Relaxed structures: amorphous SiO2/HfO2 with an oxide layer of 50% In and 50% Lu

Each slab has the added oxide between SiO2 below and HfO2 above. Learned potentials melted, quenched and relaxed it. DFT then relaxed only its middle, for up to 12 steps.

A slab (Hf24In4Lu4O108Si24), relaxed in r2SCAN:
164
Lattice="10.5 0 0 0 10.5 0 0 0 29" pbc="T T F"
O 4.412 6.795 5.237
O 7.144 5.593 5.338
O 6.762 8.245 5.377
O 9.366 8.758 5.385
O 7.743 0.365 5.571
O 1.712 7.989 5.567
O 9.973 4.476 5.82
O 1.966 5.513 5.773
Si 6.051 6.814 5.752
Si 2.872 6.86 5.958
Si 7.913 9.271 5.966
O 7.751 3.126 6.116
Si 8.308 4.665 6.142
O 5.55 1.588 6.247
Si 0.274 8.526 6.205
Si 7.18 1.645 6.446
Si 0.908 4.649 6.679
O 0.64 10.018 6.696
O 3.124 0.401 6.798
O 1.903 3.441 7.202
Si 4.538 0.977 7.365
O 5.881 6.712 7.364
O 10.245 7.582 7.405
O 8.402 5.485 7.539
O 3.268 7.054 7.535
O 7.734 9.245 7.614
Si 1.796 0.036 7.668
O 4.245 4.676 7.74
O 7.498 1.3 8.024
O 0.429 5.288 8.111
Si 4.544 6.226 8.122
Si 3.195 3.532 8.214
Si 9.655 6.299 8.19
O 5.365 10.351 8.215
O 4.045 2.17 8.323
O 1.057 1.199 8.562
Si 6.973 10.341 8.573
O 2.264 9.379 8.713
O 2.426 3.305 9.676
O 4.755 6.243 9.694
O 9.431 6.891 9.71
Si 1.531 1.932 9.969
O 7.293 10.028 10.088
Si 2.045 9.542 10.337
O 0.452 9.039 10.564
O 2.219 0.642 10.721
O 0.29 2.388 10.874
Si 9.937 7.847 10.933
Si 5.613 6.286 11.041
O 6.967 5.42 11.051
O 6.002 7.889 11.173
O 3.1 8.716 11.178
Si 7.045 9.133 11.388
O 8.522 8.409 11.719
O 9.05 4.036 11.789
O 0.108 6.982 12.124
Si 9.892 2.68 12.185
Si 7.646 4.591 12.297
O 4.674 5.955 12.305
O 8.877 1.503 12.539
O 6.362 9.954 12.566
O 6.636 3.413 12.768
Lu 4.261 8.173 12.815
O 2.705 3.803 12.877
In 4.647 3.764 13.215
O 0.291 3.101 13.495
O 7.851 5.587 13.602
Si 0.734 7.079 13.625
O 2.072 8.061 13.691
Lu 7.265 1.083 13.779
In 8.123 7.65 13.908
Si 1.548 4.019 13.96
O 5.054 1.788 14.119
O 1.071 5.585 14.066
O 5.944 7.485 14.138
O 10.137 7.868 14.555
O 7.972 9.589 14.651
O 3.998 9.221 14.816
Si 2.468 8.801 15.177
In 6.504 5.55 15.341
O 9.116 1.392 15.367
O 4.962 4.209 15.353
O 2.101 3.651 15.468
In 6.013 9.062 15.569
O 1.518 10.042 15.583
Lu 9.824 9.82 15.795
O 7.528 3.571 15.945
Hf 4.927 2.245 15.994
O 6.308 0.642 16.108
O 7.431 7.268 16.117
O 2.313 7.503 16.133
Si 8.928 2.733 16.23
O 10.114 3.76 16.573
O 3.346 1.806 17.284
Hf 1.514 3.747 17.334
O 8.455 9.366 17.626
O 8.484 2.083 17.742
O 5.877 5.743 17.82
O 5.908 9.083 17.794
O 0.546 9.203 17.804
O 0.742 1.934 17.867
O 5.85 2.259 17.944
O 1.011 5.673 17.901
O 3.169 9.21 17.913
O 8.519 5.723 17.968
Hf 2.009 0.35 18.098
Hf 7.122 0.431 18.122
Hf 1.843 7.545 18.057
Lu 7.253 3.999 18.233
Hf 7.317 7.373 18.155
O 3.406 4.035 18.76
Hf 4.401 2.288 19.326
O 3.409 7.192 19.287
Hf 9.86 2.182 19.413
Hf 4.616 5.603 19.381
Hf 9.951 5.597 19.357
Hf 4.566 9.13 19.359
Hf 9.738 9.247 19.397
O 3.374 0.548 19.596
O 8.608 0.468 19.62
O 8.674 7.549 19.618
O 8.729 3.855 19.705
O 5.895 0.328 19.753
O 0.713 0.35 19.824
O 0.706 3.848 19.755
O 5.907 7.432 19.824
O 0.665 7.455 19.81
O 5.784 3.913 19.901
O 4.761 2.159 21.497
O 10.015 2.158 21.473
O 4.76 5.658 21.496
O 10.014 5.656 21.473
O 4.76 9.158 21.497
O 10.014 9.157 21.473
O 2.043 2.151 21.682
O 7.288 2.16 21.681
O 2.042 5.653 21.68
O 7.287 5.658 21.681
O 2.043 9.153 21.683
O 7.285 9.159 21.683
Hf 0.929 0.402 21.961
Hf 6.173 0.409 21.978
Hf 0.928 3.902 21.958
Hf 6.173 3.908 21.979
Hf 0.928 7.403 21.958
Hf 6.173 7.407 21.978
Hf 3.508 2.152 23.08
Hf 8.765 2.157 23.061
Hf 3.507 5.652 23.078
Hf 8.765 5.656 23.06
Hf 3.509 9.152 23.08
Hf 8.764 9.157 23.061
O 10.056 0.407 23.428
O 10.059 3.904 23.429
O 10.058 7.408 23.427
O 2.36 0.402 23.501
O 4.803 0.406 23.453
O 7.617 0.41 23.496
O 2.361 3.902 23.496
O 4.804 3.906 23.454
O 7.619 3.909 23.497
O 2.36 7.402 23.496
O 4.804 7.404 23.453
O 7.618 7.407 23.495

A slab (Hf24In4Lu4O108Si24), relaxed in r2SCAN:
164
Lattice="10.5 0 0 0 10.5 0 0 0 29" pbc="T T F"
O 4.008 6.889 5.195
O 0.987 2.714 5.333
O 1.86 5.415 5.321
O 1.375 8.033 5.378
O 0.278 0.039 5.525
O 5.607 4.732 5.565
O 6.736 7.254 5.579
O 9.162 8.438 5.733
Si 2.464 6.873 5.791
O 5.872 1.86 5.916
Si 5.41 6.345 5.889
Si 0.933 4.253 5.954
Si 0.179 8.973 6.032
O 9.908 4.815 6.06
Si 1.073 1.298 6.184
O 6.916 9.828 6.178
O 2.594 0.757 6.405
Si 6.163 3.413 6.382
O 7.766 3.491 6.401
Si 7.649 8.38 6.37
Si 6.219 0.589 6.913
Si 8.824 4.387 7.2
O 2.664 7.051 7.411
O 1.383 4.031 7.484
O 5.21 6.527 7.487
O 4.829 0.07 7.609
O 0.377 8.959 7.63
O 0.527 1.597 7.714
Si 3.307 0.58 7.86
O 5.564 3.476 7.883
O 8.032 5.595 7.88
O 7.292 1.156 8.025
O 7.77 8.082 7.981
Si 3.836 6.4 8.338
O 9.531 3.603 8.441
O 3.392 2.081 8.483
Si 0.557 3.048 8.463
O 3.46 4.846 8.461
Si 4.21 3.451 8.746
O 2.446 10.055 8.823
Si 7.945 6.792 8.924
Si 1.042 9.317 9.062
Si 7.074 1.175 9.702
O 9.327 6.933 9.704
O 4.103 7.165 9.716
O 1.199 2.869 9.896
O 6.725 6.51 9.927
O 1.294 7.927 9.91
O 5.711 0.355 10.093
O 7.069 2.71 10.315
O 4.574 3.526 10.307
O 0.357 10.17 10.261
O 0.808 5.554 10.73
Si 0.105 7.024 10.655
Si 5.401 6.997 10.694
O 8.187 0.519 10.765
In 0.577 1.444 11.223
O 5.722 8.415 11.327
Si 5.256 9.974 11.421
Si 4.394 4.311 11.693
O 4.949 5.831 11.723
O 3.708 10.018 11.697
Si 7.178 3.288 11.831
Si 1.211 4.554 11.932
O 2.807 4.254 11.988
O 10.309 7.815 12.001
O 8.201 4.448 12.135
Lu 1.833 9.155 12.103
O 0.292 3.212 12.223
Si 7.81 0.454 12.403
O 5.627 3.501 12.545
O 6.249 0.037 12.596
O 7.724 2.077 12.869
O 1.291 0.551 12.999
O 0.621 5.29 13.268
O 8.903 10.214 13.251
Hf 9.479 3.993 13.783
O 1.604 8.125 13.833
Lu 9.773 8.45 14.041
O 3.363 2.556 14.239
O 3.303 5.387 14.458
Hf 1.483 1.704 14.705
O 10.183 2.446 14.705
In 6.104 2.698 14.675
O 8.182 7.288 14.667
O 7.638 4.152 14.87
Lu 1.506 6.355 14.911
Si 3.361 3.937 15.126
O 9.967 5.115 15.432
O 4.852 3.915 15.839
O 6.21 1.152 15.929
O 1.941 3.668 15.914
Hf 8.084 5.853 15.886
O 0.281 7.717 16.088
O 1.227 0.629 16.286
Lu 0.202 4.075 17.319
O 6.681 5.966 17.38
Hf 5.617 0.506 17.641
O 6.874 9.289 17.642
O 9.332 2.345 17.666
O 9.189 5.972 17.694
O 4.062 6.126 17.75
O 4.241 9.444 17.675
O 4.443 2.251 17.91
In 5.197 4.307 17.866
Hf 0.231 0.842 18.024
Hf 0.099 7.528 18.013
In 5.524 7.685 17.977
O 9.743 9.475 17.971
O 1.28 5.716 18.11
O 1.324 2.685 18.469
O 1.832 0.396 19.149
O 7.026 0.867 19.05
O 6.882 4.024 19.108
O 1.772 7.966 19.055
Hf 8.135 9.415 19.236
Hf 3.03 2.225 19.331
Hf 7.981 5.859 19.328
Hf 2.847 6.11 19.293
Hf 8.252 2.485 19.353
Hf 3.133 9.428 19.362
O 6.978 7.603 19.545
O 3.803 4.201 19.691
O 9.474 0.746 19.822
O 9.381 4.214 19.803
O 9.438 7.597 19.773
O 4.288 0.597 19.856
O 4.188 7.657 19.852
O 8.255 5.915 21.447
O 8.251 9.424 21.447
O 3.001 2.41 21.462
O 8.251 2.413 21.45
O 3.001 5.909 21.462
O 2.997 9.417 21.462
O 0.283 5.911 21.649
O 5.529 5.914 21.648
O 5.527 9.414 21.649
O 0.283 2.414 21.653
O 5.529 2.411 21.655
O 0.28 9.415 21.655
Hf 4.412 0.663 21.945
Hf 9.666 0.666 21.935
Hf 4.416 4.162 21.942
Hf 9.668 4.162 21.932
Hf 4.415 7.663 21.942
Hf 9.67 7.663 21.931
Hf 1.752 2.41 23.047
Hf 7.006 2.412 23.038
Hf 1.752 5.909 23.046
Hf 7.005 5.914 23.032
Hf 1.751 9.412 23.048
Hf 7.004 9.414 23.034
O 3.048 0.662 23.423
O 8.3 0.666 23.41
O 3.049 4.158 23.418
O 8.3 4.164 23.403
O 3.05 7.661 23.418
O 8.302 7.666 23.4
O 0.605 0.664 23.469
O 5.859 0.661 23.467
O 0.605 4.163 23.469
O 5.86 4.166 23.463
O 0.607 7.66 23.463
O 5.861 7.665 23.462

A slab (Hf24In4Lu4O108Si24), relaxed in r2SCAN:
164
Lattice="10.5 0 0 0 10.5 0 0 0 29" pbc="T T F"
O 7.545 0.778 5.354
O 10.329 0.141 5.47
O 1.851 8.677 5.582
O 4.796 1.503 5.698
O 2.276 0.732 5.848
O 2.401 5.958 5.8
O 6.737 3.185 5.866
Si 8.825 0.057 6.083
Si 6.364 1.635 6.111
O 4.416 7.71 6.083
O 8.548 8.969 6.078
Si 2.773 7.508 6.236
Si 1.202 10.078 6.176
O 6.147 5.694 6.278
O 2.776 3.269 6.358
Si 3.366 1.736 6.465
O 0.393 4.509 6.814
Si 2.027 4.667 6.768
Si 6.69 4.343 6.979
O 9.346 6.672 7.019
Si 5.548 6.995 7.04
Si 8.456 7.984 7.344
O 8.212 4.478 7.521
O 8.913 0.657 7.615
Si 9.656 5.201 7.63
O 6.854 7.806 7.552
O 6.475 1.238 7.694
O 2.497 7.604 7.835
O 0.888 9.844 7.766
O 3.584 1.217 7.981
O 5.593 3.934 8.121
O 2.55 5.073 8.256
O 4.798 6.534 8.4
O 9.142 8.653 8.648
Si 7.773 1.135 8.677
Si 3.217 6.475 8.746
Si 0.05 9.358 9.068
O 10.115 5.268 9.177
O 8.425 2.44 9.431
Si 3.921 1.064 9.567
Si 5.328 3.606 9.691
O 0.808 8.143 9.816
O 7.396 0.139 9.922
O 5.253 1.999 9.895
O 4.072 10.059 10.014
O 10.416 10.461 10.228
O 3.904 4.154 10.256
O 2.952 6.75 10.302
O 2.775 1.802 10.5
O 1.186 3.816 10.493
O 6.503 4.301 10.552
Si 0.019 4.896 10.667
Si 2.65 3.349 10.938
Si 8.691 2.729 11.028
Si 1.566 7.371 10.996
O 9.142 4.27 11.312
Si 7.296 0.422 11.533
O 0.558 6.173 11.485
O 9.938 1.92 11.688
Lu 4.163 8.935 11.744
Si 10.172 0.328 11.791
O 7.426 2.033 11.784
In 6.637 5.816 11.763
O 5.903 7.652 11.994
O 2.189 8.252 12.129
O 8.658 10.14 12.187
O 6.013 10.32 12.287
O 2.716 3.714 12.51
O 0.813 0.062 12.866
O 7.91 6.358 13.221
In 7.303 8.396 13.541
O 3.458 10.067 13.484
Si 3.316 3.559 13.983
Si 1.891 10.048 14.031
O 4.215 2.245 14.11
Hf 5.305 0.504 14.292
O 7.228 1.04 14.418
O 4.173 4.89 14.425
O 8.927 3.863 14.628
O 1.231 8.651 14.568
O 5.802 9.074 14.764
O 2.163 3.406 15.115
Hf 8.188 5.674 15.149
O 6.507 3.981 15.154
O 1.91 0.514 15.325
O 10.27 5.983 15.317
O 8.454 7.896 15.374
Hf 7.779 2.459 15.59
Si 5.25 4.858 15.671
O 6.073 6.261 15.658
Lu 0.25 3.947 15.781
Hf 0.064 7.897 15.88
O 5.132 1.017 16.193
Lu 3.072 1.812 16.446
O 9.637 2.062 16.356
Lu 5.931 8.094 16.665
O 4.487 4.401 17.064
O 8.446 5.206 17.173
O 1.337 7.35 17.361
O 10.493 9.386 17.351
O 6.979 2.565 17.469
O 1.145 4.548 17.632
O 4.823 9.598 17.737
Hf 10.153 0.805 17.804
O 7.966 0.121 17.895
O 4.487 7.068 17.92
O 1.408 1.838 17.974
In 2.759 5.91 17.951
Hf 5.893 0.821 18.152
O 7.245 7.621 18.324
O 4.118 1.943 18.378
Hf 8.287 5.965 18.919
Hf 0.932 3.414 19.219
Hf 4.816 3.562 19.166
Hf 0.954 8.45 19.15
Hf 8.167 9.133 19.245
O 9.791 2.152 19.287
In 7.943 2.946 19.333
O 9.605 7.486 19.328
Hf 4.168 8.555 19.309
O 2.916 4.357 19.616
O 6.571 4.832 19.598
O 2.554 7.255 19.624
O 2.629 9.795 19.608
O 9.738 4.699 19.714
O 9.976 10.045 19.717
O 6.138 2.082 19.81
O 6.269 9.832 19.764
O 1.063 3.506 21.369
O 4.564 3.505 21.366
O 8.067 3.507 21.364
O 1.056 8.757 21.361
O 4.566 8.755 21.361
O 8.076 8.757 21.361
O 1.064 0.784 21.556
O 4.565 0.781 21.557
O 8.067 0.784 21.553
O 1.062 6.031 21.557
O 4.563 6.03 21.558
O 8.064 6.033 21.553
Hf 6.314 4.917 21.848
Hf 9.812 4.915 21.849
Hf 2.812 10.17 21.845
Hf 6.317 10.168 21.843
Hf 9.815 10.165 21.846
Hf 2.811 4.916 21.851
Hf 4.565 2.252 22.948
Hf 8.067 2.251 22.946
Hf 1.061 7.504 22.945
Hf 4.564 7.503 22.945
Hf 8.066 7.503 22.944
Hf 1.063 2.25 22.951
O 2.814 3.546 23.324
O 6.316 3.545 23.319
O 9.81 3.543 23.323
O 2.81 8.796 23.313
O 6.317 8.796 23.313
O 9.815 8.794 23.324
O 2.814 1.104 23.372
O 6.316 1.103 23.371
O 9.814 1.1 23.374
O 2.812 6.356 23.373
O 6.314 6.355 23.372
O 9.811 6.351 23.373

A slab (Hf24In4Lu4O108Si24), relaxed in r2SCAN:
164
Lattice="10.5 0 0 0 10.5 0 0 0 29" pbc="T T F"
O 3.939 5.173 5.279
O 6.318 6.711 5.256
O 8.316 8.392 5.434
O 1.421 1.264 5.51
O 9.181 1.003 5.576
O 1.202 4.577 5.574
O 3.978 0.631 5.71
O 5.67 9.144 5.742
O 0.269 9.429 5.71
O 8.992 4.563 5.772
O 10.44 6.802 5.782
O 6.534 1.057 5.935
Si 5.37 5.598 5.947
Si 6.825 8.054 6.017
Si 0.126 0.5 6.093
O 6.305 4.277 6.104
Si 9.786 8.22 6.141
Si 2.709 4.539 6.166
Si 10.389 5.257 6.255
Si 5.329 0.082 6.385
Si 2.78 1.459 6.379
O 3.137 3.019 6.464
Si 7.97 1.132 6.657
Si 7.769 4.099 6.762
O 8.038 2.604 7.292
O 4.993 6.322 7.348
O 2.613 5.385 7.551
O 7.034 8.044 7.646
O 0.086 0.824 7.705
O 9.595 8.329 7.756
O 8.042 10.459 7.769
O 2.591 0.856 7.88
O 10.423 5.112 7.889
O 5.168 0.045 8.008
O 7.86 4.992 8.112
Si 8.206 8.943 8.335
Si 3.793 6.082 8.391
Si 1.27 0.757 8.807
Si 9.235 4.966 8.981
O 3.593 7.539 9.041
O 4.638 2.162 9.294
Si 5.229 0.662 9.445
O 4.202 4.886 9.486
O 1.39 2.058 9.803
O 1.207 9.972 9.775
O 9.29 6.343 9.913
O 7.877 9.044 9.904
O 6.685 0.873 10.128
O 8.895 3.806 10.105
Si 4.643 3.51 10.219
O 4.494 9.96 10.289
Si 4.122 8.319 10.383
O 6.15 3.612 10.819
Si 7.585 10.277 10.949
O 5.219 7.432 11.107
O 2.756 8.423 11.217
Si 2.049 2.241 11.293
O 3.528 3.012 11.342
Si 7.695 3.88 11.28
Si 1.77 9.692 11.286
O 8.995 0.284 11.47
Si 8.91 6.501 11.502
O 2.422 0.658 11.757
O 7.653 5.469 11.751
O 6.6 9.947 12.237
O 1.063 2.973 12.28
O 10.222 5.993 12.33
O 8.426 7.862 12.27
O 0.668 9.01 12.274
O 8.271 3.057 12.532
In 6.375 7.905 12.688
Lu 4.694 0.721 13.01
Hf 9.658 10.302 13.24
O 3.768 9.395 13.42
Lu 10.231 4.045 13.479
O 6.113 2.342 13.747
In 0.642 7.361 13.712
O 0.77 0.74 14.027
O 8.541 0.992 14.165
Si 7.689 2.405 14.274
O 3.294 1.948 14.362
O 5.457 7.457 14.524
O 9.888 8.732 14.641
O 0.813 5.596 14.669
O 8.485 3.75 14.819
Si 1.757 1.736 14.868
O 5.221 0.146 15.11
O 1.041 3.147 15.218
Hf 4.232 8.986 15.193
In 5.132 2.175 15.694
Lu 4.732 5.767 15.698
O 2.293 8.296 15.688
O 7.271 1.924 15.982
In 0.607 9.582 16.064
O 5.774 4.15 16.213
O 1.86 0.813 16.267
O 2.834 5.733 16.533
Hf 1.078 4.785 16.598
Lu 7.891 4.067 16.924
O 9.679 5.359 17.014
O 9.464 10.058 17.343
O 4.888 6.914 17.429
O 4.076 2.075 17.51
O 9.427 2.525 17.509
O 3.958 9.463 17.505
Hf 8.036 1.053 17.665
Hf 2.741 7.452 17.811
Hf 2.772 0.577 18.061
O 1.452 3.5 18.127
O 1.481 9.151 18.122
O 1.079 6.431 18.275
O 7.508 5.698 18.448
O 6.41 0.26 18.471
O 7.004 2.774 18.515
Hf 9.61 6.09 18.895
Hf 5.212 2.544 19.148
Hf 0.05 2.635 19.135
Hf 5.745 6.204 19.16
Hf 5.262 9.377 19.211
Hf 10.333 9.729 19.198
O 1.196 0.895 19.256
O 4.6 4.393 19.507
O 9.114 0.855 19.611
O 3.782 7.763 19.607
O 6.505 7.965 19.563
O 9.389 7.976 19.601
O 4.05 0.756 19.694
O 9.468 4.293 19.716
O 5.214 2.591 21.305
O 10.463 2.59 21.303
O 5.214 6.096 21.304
O 10.464 6.1 21.3
O 5.214 9.597 21.304
O 10.465 9.597 21.302
O 2.686 2.6 21.498
O 7.936 2.601 21.498
O 2.687 6.1 21.499
O 7.935 6.1 21.497
O 2.686 9.599 21.497
O 7.938 9.598 21.498
Hf 3.802 0.85 21.787
Hf 9.052 0.85 21.785
Hf 3.801 4.35 21.791
Hf 9.049 4.351 21.787
Hf 9.052 7.85 21.785
Hf 3.801 7.851 21.788
Hf 1.216 2.597 22.887
Hf 6.466 2.597 22.889
Hf 1.215 6.099 22.887
Hf 6.466 6.099 22.889
Hf 1.216 9.598 22.887
Hf 6.468 9.598 22.888
O 2.363 0.849 23.311
O 7.614 0.848 23.311
O 10.422 0.849 23.259
O 5.174 0.85 23.26
O 2.364 4.349 23.314
O 5.173 4.349 23.262
O 7.614 4.351 23.314
O 10.423 4.351 23.256
O 2.364 7.849 23.312
O 7.615 7.847 23.313
O 5.173 7.853 23.26
O 10.422 7.851 23.259

A slab (Hf24In4Lu4O108Si24), relaxed in r2SCAN:
164
Lattice="10.5 0 0 0 10.5 0 0 0 29" pbc="T T F"
O 1.486 5.811 5.187
O 2.027 2.975 5.442
O 1.448 0.438 5.48
O 0.643 8.482 5.543
O 9.312 0.175 5.861
O 3.98 1.221 5.858
O 10.128 4.132 5.939
Si 1.259 4.335 5.9
O 6.756 0.891 6.023
Si 1.515 7.2 6.096
O 5.111 9.277 6.104
Si 0.287 9.986 6.102
Si 2.407 1.551 6.176
O 3.102 7.544 6.309
Si 5.26 0.381 6.429
Si 8.188 0.898 6.835
Si 4.492 8.036 6.987
O 7.865 5.227 7.116
O 8.543 2.497 7.162
Si 9.067 4.085 7.195
O 5.612 6.841 7.183
O 1.867 4.511 7.403
O 0.76 6.857 7.502
O 0.387 9.993 7.726
O 2.063 1.444 7.806
O 5.217 0.581 8.029
Si 6.961 6.324 7.982
O 8.077 10.421 8.181
Si 0.943 5.465 8.323
O 10.018 4.666 8.446
O 7.754 7.709 8.414
O 4.125 8.691 8.444
Si 0.948 0.635 8.727
Si 7.764 9.15 9.148
Si 4.861 9.972 9.137
O 10.334 1.706 9.312
O 6.665 5.532 9.355
O 8.173 3.303 9.739
O 6.288 9.442 9.73
O 1.368 5.907 9.791
O 1.489 0.041 10.101
Si 9.368 2.449 10.429
Si 7.055 4.338 10.384
O 8.857 9.035 10.355
O 3.991 10.236 10.439
O 5.673 3.558 10.609
O 2.314 8.188 10.974
Si 2.58 9.769 11.033
O 3.555 2.277 11.142
Si 1.998 6.596 11.103
O 8.681 1.325 11.393
O 10.346 3.329 11.409
O 3.207 5.688 11.48
O 6.031 1.218 11.749
Si 5.04 2.515 11.664
O 7.641 4.796 11.793
Lu 1.709 2.172 11.922
Si 8.76 8.736 11.956
O 0.789 6.544 12.27
O 8.397 7.215 12.32
O 2.353 0.055 12.428
Si 7.471 0.849 12.375
O 7.641 9.742 12.556
Lu 9.501 5.064 12.736
O 10.226 8.968 12.714
O 5.003 3.174 13.172
In 4.087 5.12 13.171
O 2.405 3.624 13.43
O 5.058 6.913 13.421
Si 0.492 7.689 13.466
In 6.963 6.532 13.714
O 7.624 1.486 13.844
O 0.936 1.713 14.053
O 1.815 8.284 14.136
In 1.565 10.284 14.344
O 8.172 5.089 14.445
O 10.065 6.928 14.498
Si 1.363 3.203 14.619
O 0.076 4.133 14.561
O 5.302 0.677 15.062
O 4.632 4.792 15.242
Si 6.857 1.249 15.263
Lu 4.393 2.654 15.255
O 6.601 2.774 15.901
In 9.612 5.447 15.892
O 6.412 6.949 15.92
O 2.248 3.229 15.963
Lu 4.457 9.123 16.038
O 2.689 10.422 16.026
O 7.586 0.154 16.15
Si 5.053 6.019 16.191
O 3.825 7.061 16.354
O 0.513 5.485 17.467
O 5.655 5.289 17.575
O 8.331 5.295 17.659
O 5.909 8.91 17.692
O 0.775 1.719 17.79
O 0.827 8.753 17.756
O 3.349 1.823 17.877
O 8.51 1.869 17.93
O 8.464 8.673 17.919
O 3.325 8.879 17.942
O 6.012 1.63 17.984
Hf 7.119 3.363 17.98
O 3.017 5.197 18.018
Hf 7.154 7.116 18.038
Hf 1.978 0.047 18.085
Hf 7.287 0.016 18.148
Hf 1.992 3.403 18.075
Hf 2.007 7.054 18.101
Hf 9.896 1.785 19.347
Hf 9.764 5.289 19.314
Hf 9.927 8.751 19.335
Hf 4.632 1.732 19.435
O 0.479 3.619 19.439
Hf 4.497 5.239 19.389
Hf 4.658 8.816 19.447
O 5.733 3.591 19.47
O 5.741 7.013 19.471
O 0.531 6.963 19.55
O 0.505 10.495 19.566
O 5.79 10.45 19.73
O 8.53 0.021 19.799
O 3.213 0.059 19.817
O 3.213 3.469 19.844
O 8.428 3.627 19.758
O 8.439 6.931 19.764
O 3.206 7.051 19.795
O 4.355 1.77 21.492
O 9.602 1.779 21.48
O 4.359 5.272 21.489
O 9.604 5.276 21.483
O 4.359 8.764 21.495
O 9.607 8.773 21.484
O 1.828 1.765 21.676
O 7.075 1.78 21.684
O 1.829 5.264 21.678
O 7.077 5.282 21.689
O 1.833 8.763 21.683
O 7.077 8.776 21.687
Hf 2.945 0.016 21.974
Hf 8.19 0.028 21.967
Hf 2.945 3.516 21.969
Hf 8.19 3.529 21.968
Hf 2.947 7.013 21.973
Hf 8.192 7.028 21.973
Hf 0.355 1.767 23.064
Hf 5.606 1.774 23.077
Hf 0.356 5.265 23.067
Hf 5.606 5.275 23.079
Hf 0.357 8.765 23.068
Hf 5.608 8.772 23.082
O 9.559 0.028 23.438
O 4.312 3.524 23.446
O 9.563 3.525 23.44
O 9.561 7.023 23.446
O 1.5 0.015 23.491
O 4.309 0.022 23.453
O 6.752 0.026 23.496
O 1.504 3.513 23.491
O 6.755 3.526 23.499
O 1.501 7.012 23.491
O 4.309 7.016 23.454
O 6.754 7.028 23.505

A slab (Hf24In4Lu4O108Si24), relaxed in r2SCAN:
164
Lattice="10.5 0 0 0 10.5 0 0 0 29" pbc="T T F"
O 3.78 10.468 5.186
O 1.109 0.936 5.265
O 6.567 9.819 5.445
O 9.047 0.356 5.476
O 8.426 7.992 5.604
Si 2.573 0.771 5.946
Si 8.095 9.594 5.977
Si 10.237 1.318 6.1
O 10.096 2.97 6.11
O 6.473 6.124 6.102
Si 5.128 10.182 6.111
O 3.135 2.263 6.285
O 8.878 5.301 6.349
Si 7.968 6.648 6.459
O 5.051 3.951 6.63
O 5.435 1.147 6.792
O 4.681 8.892 6.996
Si 4.541 2.48 7.081
Si 9.962 4.317 7.073
Si 5.628 5.337 7.253
O 0.673 5.413 7.352
O 2.347 10.496 7.382
O 8.275 9.634 7.59
O 10.433 0.871 7.655
O 2.32 7.533 7.771
O 4.578 6.407 7.861
O 7.896 7.128 8.028
Si 3.906 7.888 8.009
Si 0.96 6.769 8.246
O 10.276 7.886 8.234
Si 1.273 0.52 8.486
O 9.624 3.639 8.519
O 6.603 4.826 8.451
Si 8.754 8.41 8.542
O 4.354 2.448 8.687
O 1.345 1.994 9.267
O 4.147 8.467 9.469
O 1.2 9.858 9.604
Si 10.48 2.882 9.744
O 1.206 6.326 9.746
Si 6.959 4.547 9.967
O 8.432 8.801 10.035
Si 4.726 2.736 10.243
O 6.279 3.133 10.299
O 9.547 1.747 10.538
O 8.475 4.486 10.601
O 0.607 3.839 10.901
Si 3.999 8.151 11.021
O 3.868 3.89 11.105
O 6.537 5.684 11.126
O 4.613 1.396 11.167
Si 1.306 9.514 11.189
O 3.63 6.602 11.319
Lu 0.651 6.023 11.591
O 2.82 9.117 11.586
O 0.346 8.34 11.746
O 5.412 8.589 11.664
O 0.916 0.445 11.917
Si 7.949 5.335 11.932
Si 9.872 1.104 11.999
In 8.654 8.553 11.991
Si 3.76 5.222 12.178
O 9.03 6.488 12.219
Lu 1.792 2.853 12.524
O 8.862 0.035 12.654
O 2.216 4.971 12.732
Si 4.939 1.464 12.774
O 10.248 2.285 13.046
O 5.91 2.678 13.155
O 7.84 4.45 13.243
Si 5.615 9 13.21
O 5.69 0.149 13.368
O 3.485 1.741 13.426
O 4.771 5.295 13.386
O 7.147 8.594 13.599
O 4.322 8.518 14.01
Si 7.07 3.306 14.103
O 8.115 2.122 14.43
O 1.44 2.969 14.75
Lu 7.939 10.315 14.936
Hf 10.038 2.272 15.134
O 1.727 6.831 15.25
In 3.095 1.923 15.513
O 6.553 3.963 15.463
In 5.005 5.264 15.461
O 9.873 0.378 15.65
Hf 3.066 8.398 15.56
O 9.995 4.147 15.869
O 3.374 10.45 15.904
O 3.438 3.945 15.992
Hf 1.423 5.073 16.035
O 4.373 7.095 16.15
O 8.39 8.833 16.459
O 7.515 1.116 16.716
O 0.105 5.816 17.575
O 5.093 1.841 17.714
O 2.536 1.954 17.659
O 10.129 1.979 17.68
O 2.705 8.735 17.657
Hf 9.127 0.023 17.846
O 5.14 5.2 17.754
O 2.509 5.327 17.763
Hf 9.161 7.492 17.834
O 0.087 9 17.762
O 5.265 9.169 17.753
Lu 9.127 4.035 17.862
Si 6.713 1.764 18.003
Hf 3.773 0.088 18.078
Hf 3.742 3.616 18.224
In 4.016 7.11 18.224
O 7.975 5.867 18.33
O 7.212 3.26 18.454
O 7.312 0.616 19.024
O 8.229 8.778 18.989
Hf 1.013 1.918 19.265
Hf 6.354 5.182 19.34
O 2.201 0.17 19.392
Hf 1.174 5.509 19.394
Hf 1.27 8.85 19.364
Hf 6.336 9.254 19.4
O 2.222 3.631 19.56
O 10.186 0.262 19.699
O 10.219 3.83 19.692
O 2.416 7.141 19.663
O 5.5 7.15 19.7
O 10.314 7.201 19.738
O 4.81 0.051 19.836
O 4.919 3.821 19.835
O 0.926 1.956 21.452
O 6.179 1.956 21.458
O 0.929 5.452 21.45
O 6.178 5.457 21.459
O 0.928 8.953 21.452
O 6.181 8.953 21.456
O 8.899 1.957 21.646
O 8.901 5.46 21.645
O 8.903 8.957 21.646
O 3.653 1.959 21.654
O 3.651 5.46 21.653
O 3.651 8.96 21.654
Hf 4.767 0.209 21.945
Hf 10.016 0.209 21.934
Hf 4.767 3.71 21.943
Hf 10.015 3.708 21.932
Hf 4.765 7.211 21.944
Hf 10.017 7.208 21.933
Hf 2.18 1.957 23.038
Hf 7.433 1.956 23.04
Hf 2.179 5.456 23.039
Hf 7.434 5.458 23.04
Hf 2.178 8.957 23.04
Hf 7.435 8.954 23.04
O 0.887 0.207 23.407
O 6.141 0.207 23.415
O 0.886 3.708 23.406
O 6.139 3.71 23.415
O 0.885 7.208 23.407
O 6.139 7.212 23.414
O 3.327 0.208 23.469
O 8.582 0.206 23.462
O 3.328 3.708 23.466
O 8.58 3.708 23.459
O 3.325 7.208 23.467
O 8.582 7.206 23.463
